Relaxed structures: Cmce Bi2TeO6(010) on Pnma BaI2(100)

2 cells of Bi2TeO6(010) on 1 of BaI2(100), with [100] along [010]; the film is strained by −0.5% and −1.4% in the plane and +1.6% along its normal. The learned potential PET-MAD placed the film on the substrate, for up to three pairs of terminations. DFT then relaxed up to 6 Å on each side of the interface, with the rest of the substrate held and the rest of the film rigid, and the same atoms of each slab alone.

The interface (10 Ba, 24 Bi, 20 I, 72 O and 12 Te atoms), relaxed in r2SCAN+rVV10:
138
Lattice="5.2851 0 0 0 10.6961 0 0 0 61.44" pbc="T T F"
I 3.967 7.319 6.729
I 1.327 10.52 7.63
Ba 1.323 7.028 8.808
Ba 3.968 1.18 9.238
I 3.965 4.558 9.681
I 3.965 8.873 10.916
I 1.325 1.843 11.523
I 1.321 6.096 12.405
Ba 1.321 9.416 13.338
Ba 3.964 4.068 13.37
I 3.964 0.748 14.303
I 3.964 7.145 15.34
I 1.321 3.551 15.816
I 1.321 9.948 16.852
Ba 3.964 1.28 17.817
Ba 1.321 6.629 17.785
I 3.964 4.6 18.75
I 3.964 8.899 19.787
I 1.321 1.797 20.263
I 1.321 6.096 21.3
Ba 1.321 9.416 22.233
Ba 3.964 4.068 22.265
I 3.964 0.748 23.198
I 4.011 6.887 24.47
I 1.429 3.705 24.721
I 1.085 9.638 25.613
Ba 1.619 6.582 27.016
Ba 1.772 1.599 27.408
I 4.486 4.183 27.889
I 3.651 9.502 28.298
O 0.344 7.078 29.524
O 2.872 6.576 29.59
O 0.405 1.434 29.677
O 2.979 1.9 29.738
Bi 4.452 5.787 30.642
Bi 4.158 0.508 30.748
Bi 1.804 7.949 30.732
Bi 1.484 2.696 30.951
O 1.764 0.806 32.004
O 4.437 2.469 32.007
O 1.733 6.084 31.978
O 4.363 7.778 31.96
O 2.721 4 33.325
O 0.087 4.554 33.343
O 2.737 9.382 33.303
O 0.1 9.899 33.308
Te 1.663 0.261 33.816
Te 4.307 2.955 33.811
Te 1.662 5.614 33.804
Te 4.309 8.297 33.78
O 3.228 1.358 34.264
O 0.589 1.853 34.276
O 3.214 6.714 34.267
O 0.583 7.208 34.255
O 4.258 3.426 35.613
O 1.615 5.127 35.615
O 4.258 8.774 35.613
O 1.615 10.475 35.615
Bi 4.296 0.197 36.695
Bi 1.653 3.006 36.7
Bi 4.296 5.545 36.695
Bi 1.653 8.354 36.7
O 0.322 1.606 38.046
O 2.976 1.599 38.048
O 0.326 4.272 37.96
O 2.978 4.276 37.961
O 2.976 6.947 38.048
O 0.322 6.954 38.046
O 0.326 9.62 37.96
O 2.978 9.624 37.961
Bi 1.646 0.332 39.307
Bi 4.291 2.873 39.312
Bi 1.646 5.68 39.307
Bi 4.291 8.222 39.312
O 4.321 0.749 40.392
O 1.691 2.454 40.389
O 4.321 6.097 40.392
O 1.691 7.802 40.389
O 0.211 4.156 41.689
O 2.858 4.394 41.686
O 0.211 9.504 41.689
O 2.858 9.742 41.686
Te 4.293 0.264 42.19
Te 1.649 2.941 42.189
Te 4.293 5.612 42.19
Te 1.649 8.289 42.189
O 0.446 1.482 42.693
O 3.084 1.719 42.684
O 0.446 6.83 42.693
O 3.084 7.067 42.684
O 1.616 3.426 43.988
O 4.258 5.127 43.99
O 1.616 8.774 43.988
O 4.258 10.475 43.99
Bi 1.654 0.197 45.07
Bi 4.296 3.006 45.075
Bi 1.654 5.545 45.07
Bi 4.296 8.354 45.075
O 0.335 4.276 46.337
O 2.968 4.272 46.336
O 0.335 9.624 46.337
O 2.968 9.62 46.336
O 0.333 1.599 46.423
O 2.965 1.606 46.421
O 0.333 6.947 46.423
O 2.965 6.954 46.421
Bi 4.288 0.332 47.683
Bi 1.648 2.873 47.687
Bi 4.288 5.68 47.683
Bi 1.648 8.222 47.687
O 1.679 0.749 48.767
O 4.334 2.454 48.764
O 1.679 6.097 48.767
O 4.334 7.802 48.764
O 2.723 4.037 50.058
O 0.077 4.516 50.059
O 2.723 9.385 50.058
O 0.077 9.864 50.059
Te 1.635 0.258 50.583
Te 4.279 2.942 50.582
Te 1.635 5.606 50.583
Te 4.279 8.29 50.582
O 3.198 1.343 51.127
O 0.556 1.86 51.132
O 3.198 6.691 51.127
O 0.556 7.208 51.132
O 4.133 3.562 52.364
O 1.495 4.982 52.364
O 4.133 8.91 52.364
O 1.495 10.33 52.364
Bi 1.948 3.214 53.691
Bi 4.585 5.334 53.68
Bi 1.948 8.562 53.691
Bi 4.585 10.682 53.68
O 0.261 3.838 54.693
O 2.905 4.715 54.698
O 0.261 9.186 54.693
O 2.905 10.063 54.698

The strained slab of Cmce Bi2TeO6(010) alone (24 Bi, 72 O and 12 Te atoms), relaxed in r2SCAN+rVV10:
108
Lattice="5.2851 0 0 0 10.6961 0 0 0 38.4" pbc="T T F"
O 0.372 1.156 6.72
O 3.014 2.058 6.72
O 0.372 6.504 6.72
O 3.014 7.407 6.719
Bi 3.956 0.543 7.704
Bi 1.314 2.67 7.707
Bi 3.956 5.892 7.703
Bi 1.314 8.018 7.706
O 1.804 0.904 9.047
O 4.446 2.308 9.047
O 1.803 6.252 9.047
O 4.446 7.656 9.047
O 2.752 4.033 10.277
O 0.111 4.527 10.276
O 2.753 9.381 10.276
O 0.11 9.875 10.277
Te 1.657 0.275 10.816
Te 4.3 2.936 10.816
Te 1.657 5.624 10.816
Te 4.3 8.284 10.816
O 3.202 1.378 11.337
O 0.56 1.833 11.338
O 3.202 6.726 11.338
O 0.56 7.182 11.338
O 4.253 3.429 12.622
O 1.61 5.13 12.624
O 4.253 8.777 12.622
O 1.61 10.478 12.624
Bi 4.291 0.2 13.704
Bi 1.648 3.01 13.709
Bi 4.291 5.548 13.704
Bi 1.648 8.358 13.709
O 0.32 4.276 14.969
O 2.972 4.279 14.97
O 0.32 9.624 14.969
O 2.972 9.627 14.97
O 0.317 1.61 15.055
O 2.97 1.602 15.057
O 0.317 6.958 15.055
O 2.97 6.95 15.057
Bi 1.641 0.336 16.316
Bi 4.285 2.877 16.321
Bi 1.641 5.684 16.316
Bi 4.285 8.225 16.321
O 4.316 0.753 17.401
O 1.686 2.457 17.398
O 4.316 6.101 17.401
O 1.686 7.805 17.398
O 0.206 4.159 18.698
O 2.852 4.397 18.695
O 0.206 9.507 18.698
O 2.852 9.745 18.695
Te 4.288 0.267 19.199
Te 1.643 2.945 19.198
Te 4.288 5.615 19.199
Te 1.643 8.293 19.198
O 0.44 1.486 19.701
O 3.078 1.723 19.693
O 0.44 6.834 19.701
O 3.078 7.071 19.693
O 1.61 3.429 20.997
O 4.253 5.13 20.999
O 1.61 8.777 20.997
O 4.253 10.478 20.999
Bi 1.649 0.2 22.079
Bi 4.291 3.01 22.084
Bi 1.649 5.548 22.079
Bi 4.291 8.358 22.084
O 0.33 4.279 23.345
O 2.963 4.276 23.345
O 0.33 9.627 23.345
O 2.963 9.624 23.345
O 0.328 1.602 23.432
O 2.96 1.61 23.43
O 0.328 6.95 23.432
O 2.96 6.958 23.43
Bi 4.283 0.336 24.692
Bi 1.643 2.877 24.696
Bi 4.283 5.684 24.692
Bi 1.643 8.225 24.696
O 1.673 0.753 25.776
O 4.329 2.457 25.773
O 1.673 6.101 25.776
O 4.329 7.805 25.773
O 2.718 4.04 27.067
O 0.071 4.519 27.067
O 2.718 9.388 27.067
O 0.071 9.867 27.067
Te 1.629 0.262 27.591
Te 4.274 2.946 27.591
Te 1.629 5.61 27.591
Te 4.274 8.294 27.591
O 3.192 1.347 28.136
O 0.551 1.864 28.141
O 3.192 6.695 28.136
O 0.551 7.212 28.141
O 4.128 3.565 29.373
O 1.49 4.985 29.373
O 4.128 8.913 29.373
O 1.49 10.333 29.373
Bi 1.942 3.217 30.7
Bi 4.58 5.337 30.689
Bi 1.942 8.565 30.7
Bi 4.58 10.685 30.689
O 0.255 3.842 31.702
O 2.9 4.718 31.706
O 0.255 9.19 31.702
O 2.9 10.066 31.706

The interface (10 Ba, 24 Bi, 20 I, 72 O and 12 Te atoms), relaxed in r2SCAN+rVV10:
138
Lattice="5.2851 0 0 0 10.6961 0 0 0 60.48" pbc="T T F"
I 1.314 3.275 6.624
I 1.319 9.797 6.911
Ba 3.964 1.342 8.103
Ba 1.319 6.674 8.454
I 3.966 4.678 9.271
I 3.97 8.885 10.151
I 1.318 1.715 10.72
I 1.321 6.096 11.823
Ba 3.964 4.068 12.788
Ba 1.321 9.416 12.756
I 3.964 0.748 13.721
I 3.964 7.145 14.758
I 1.321 3.551 15.234
I 1.321 9.948 16.271
Ba 3.964 1.28 17.236
Ba 1.321 6.629 17.204
I 3.964 4.6 18.169
I 3.964 8.899 19.206
I 1.321 1.797 19.682
I 1.321 6.096 20.719
Ba 3.964 4.068 21.684
Ba 1.321 9.416 21.652
I 3.964 0.748 22.617
I 3.922 7.008 23.782
I 1.193 3.519 24.197
I 1.465 9.899 25.1
Ba 4.11 1.203 26.119
Ba 1.15 6.534 26.374
I 3.615 4.277 27.116
I 4.203 8.967 27.633
O 2.515 1.182 28.679
O 5.129 1.403 28.701
O 2.427 6.806 28.809
O 5.227 6.309 28.91
Bi 1.268 2.371 29.798
Bi 3.883 0.261 29.948
Bi 3.613 5.522 29.934
Bi 0.98 7.746 29.984
O 1.282 0.553 31.103
O 3.947 2.281 31.109
O 1.336 5.915 31.184
O 3.962 7.519 31.152
O 2.296 9.152 32.442
O 2.266 3.794 32.477
O 4.914 4.354 32.483
O 4.945 9.656 32.462
Te 1.215 0.043 32.942
Te 3.856 2.744 32.932
Te 1.21 5.392 32.97
Te 3.855 8.064 32.95
O 2.778 1.133 33.381
O 0.125 1.627 33.399
O 2.767 6.495 33.45
O 0.134 6.982 33.436
O 3.809 3.204 34.758
O 1.166 4.905 34.76
O 3.809 8.552 34.758
O 1.166 10.253 34.76
Bi 1.204 2.784 35.845
Bi 3.847 5.323 35.84
Bi 1.204 8.132 35.845
Bi 3.847 10.671 35.84
O 5.161 4.05 37.105
O 2.528 4.054 37.106
O 2.528 9.402 37.106
O 5.161 9.398 37.105
O 2.526 1.377 37.193
O 5.158 1.384 37.191
O 2.526 6.725 37.193
O 5.158 6.732 37.191
Bi 1.196 0.11 38.452
Bi 3.841 2.651 38.457
Bi 1.196 5.458 38.452
Bi 3.841 8 38.457
O 3.871 0.527 39.537
O 1.242 2.232 39.534
O 3.871 5.875 39.537
O 1.242 7.58 39.534
O 5.047 3.934 40.834
O 2.408 4.172 40.831
O 5.047 9.282 40.834
O 2.408 9.52 40.831
Te 3.844 0.042 41.335
Te 1.199 2.719 41.334
Te 3.844 5.39 41.335
Te 1.199 8.067 41.334
O 5.281 1.26 41.837
O 2.634 1.497 41.829
O 5.281 6.609 41.837
O 2.634 6.845 41.829
O 1.166 3.204 43.133
O 3.808 4.905 43.135
O 1.166 8.552 43.133
O 3.808 10.253 43.135
Bi 3.846 2.784 44.22
Bi 1.204 5.323 44.215
Bi 3.846 8.132 44.22
Bi 1.204 10.671 44.215
O 2.519 4.05 45.48
O 5.17 4.054 45.481
O 2.519 9.398 45.48
O 5.17 9.402 45.481
O 2.515 1.384 45.566
O 5.169 1.377 45.568
O 2.515 6.732 45.566
O 5.169 6.725 45.568
Bi 3.839 0.11 46.827
Bi 1.198 2.651 46.832
Bi 3.839 5.458 46.827
Bi 1.198 8 46.832
O 1.229 0.527 47.912
O 3.884 2.232 47.909
O 1.229 5.875 47.912
O 3.884 7.58 47.909
O 2.274 3.815 49.203
O 4.912 4.294 49.203
O 2.274 9.163 49.203
O 4.912 9.642 49.203
Te 1.185 0.036 49.727
Te 3.83 2.72 49.727
Te 1.185 5.384 49.727
Te 3.83 8.068 49.727
O 2.748 1.121 50.271
O 0.106 1.638 50.277
O 2.748 6.469 50.271
O 0.106 6.986 50.277
O 3.683 3.34 51.509
O 1.045 4.76 51.509
O 3.683 8.688 51.509
O 1.045 10.108 51.509
Bi 1.498 2.992 52.836
Bi 4.136 5.112 52.825
Bi 1.498 8.34 52.836
Bi 4.136 10.46 52.825
O 5.096 3.616 53.838
O 2.456 4.492 53.842
O 5.096 8.964 53.838
O 2.456 9.841 53.842
